Relaxed crystal structures

Lu3TlN (Pm-3m), relaxed in r2SCAN:
{"group": "Pm-3m", "cell": {"a": 4.655}, "sites": [["Lu", "3c", 0, 0.5, 0.5], ["Tl", "1a", 0, 0, 0], ["N", "1b", 0.5, 0.5, 0.5]]}

Sr3BiN (Pm-3m), relaxed in r2SCAN:
{"group": "Pm-3m", "cell": {"a": 5.223}, "sites": [["Sr", "3c", 0, 0.5, 0.5], ["Bi", "1a", 0, 0, 0], ["N", "1b", 0.5, 0.5, 0.5]]}

PdCu3N (Pm-3m), relaxed in r2SCAN:
{"group": "Pm-3m", "cell": {"a": 3.843}, "sites": [["Cu", "3c", 0, 0.5, 0.5], ["Pd", "1a", 0, 0, 0], ["N", "1b", 0.5, 0.5, 0.5]]}

Ba3BiN (Pm-3m), relaxed in r2SCAN:
{"group": "Pm-3m", "cell": {"a": 5.547}, "sites": [["Ba", "3c", 0, 0.5, 0.5], ["Bi", "1a", 0, 0, 0], ["N", "1b", 0.5, 0.5, 0.5]]}

Sr3IrN (Pnma), relaxed in r2SCAN:
{"group": "Pbnm", "cell": {"a": 6.913, "b": 7.301, "c": 9.921}, "sites": [["Ir", "4c", 0.9821, 0.0721, 0.25], ["N", "4b", 0.5, 0, 0], ["Sr", "4c", 0.1077, 0.4633, 0.25], ["Sr", "8d", 0.6925, 0.3055, 0.0533]]}

Sr3IrN (Cmcm), no spin, relaxed in r2SCAN:
{"group": "Cmcm", "cell": {"a": 3.898, "b": 13.053, "c": 9.697}, "sites": [["Ir", "4c", 0, 0.2531, 0.25], ["N", "4a", 0, 0, 0], ["Sr", "4c", 0, 0.923, 0.25], ["Sr", "8f", 0, 0.6315, 0.0495]]}

BBi3N (P2), relaxed in r2SCAN:
{"group": "P2", "cell": {"a": 5.017, "b": 4.382, "c": 23.793, "beta": 92.96}, "sites": [["B", "1a", 0, 0.0802, 0], ["B", "1c", 0.5, 0.08, 0], ["B", "2e", 0.25, 0.5801, 0.0002], ["N", "1a", 0, 0.413, 0], ["N", "1c", 0.5, 0.4129, 0], ["N", "2e", 0.2501, 0.9129, 0.0004], ["Bi", "2e", 0.0601, -0.0848, 0.5667], ["Bi", "2e", 0.4728, 0.4152, 0.5667], ["Bi", "2e", 1.0115, -0.0848, 0.7088], ["Bi", "2e", 0.5914, 0.4152, 0.7088], ["Bi", "2e", 0.1281, -0.0848, 0.8381], ["Bi", "2e", 0.5383, 0.4152, 0.8381]]}

BNTe3 (P321), relaxed in r2SCAN:
{"group": "P321", "cell": {"a": 4.307, "c": 24.248}, "sites": [["B", "3e", 0.3333, 0, 0], ["N", "3e", 0.6667, 0, 0], ["Te", "1b", 0, 0, 0.5], ["Te", "2d", "1/3", "2/3", 0.5737], ["Te", "2d", "2/3", "1/3", 0.6984], ["Te", "2c", 0, 0, 0.772], ["Te", "2d", "1/3", "2/3", 0.845]]}

BBi3N (P2), no spin, relaxed in r2SCAN:
{"group": "P2", "cell": {"a": 5.017, "b": 4.382, "c": 23.794, "beta": 92.98}, "sites": [["B", "1a", 0, 0.165, 0], ["B", "1c", 0.5, 0.1648, 0], ["B", "2e", 0.25, 0.6649, 0.0002], ["N", "1a", 0, 0.4978, 0], ["N", "1c", 0.5, 0.4977, 0], ["N", "2e", 0.2501, 0.9977, 0.0004], ["Bi", "2e", 0.4729, 0.5005, 0.5667], ["Bi", "2e", 0.0602, 0.0005, 0.5667], ["Bi", "2e", 1.0117, 0.0006, 0.7088], ["Bi", "2e", 0.5916, 0.5006, 0.7088], ["Bi", "2e", 0.1285, 0.0005, 0.8381], ["Bi", "2e", 0.5387, 0.5005, 0.8381]]}

Ba3BiN (P63/mmc), relaxed in r2SCAN:
{"group": "P6_3/mmc", "cell": {"a": 7.687, "c": 6.72}, "sites": [["Ba", "6h", 0.1575, 0.315, 0.25], ["Bi", "2d", "1/3", "2/3", 0.75], ["N", "2a", 0, 0, 0]]}
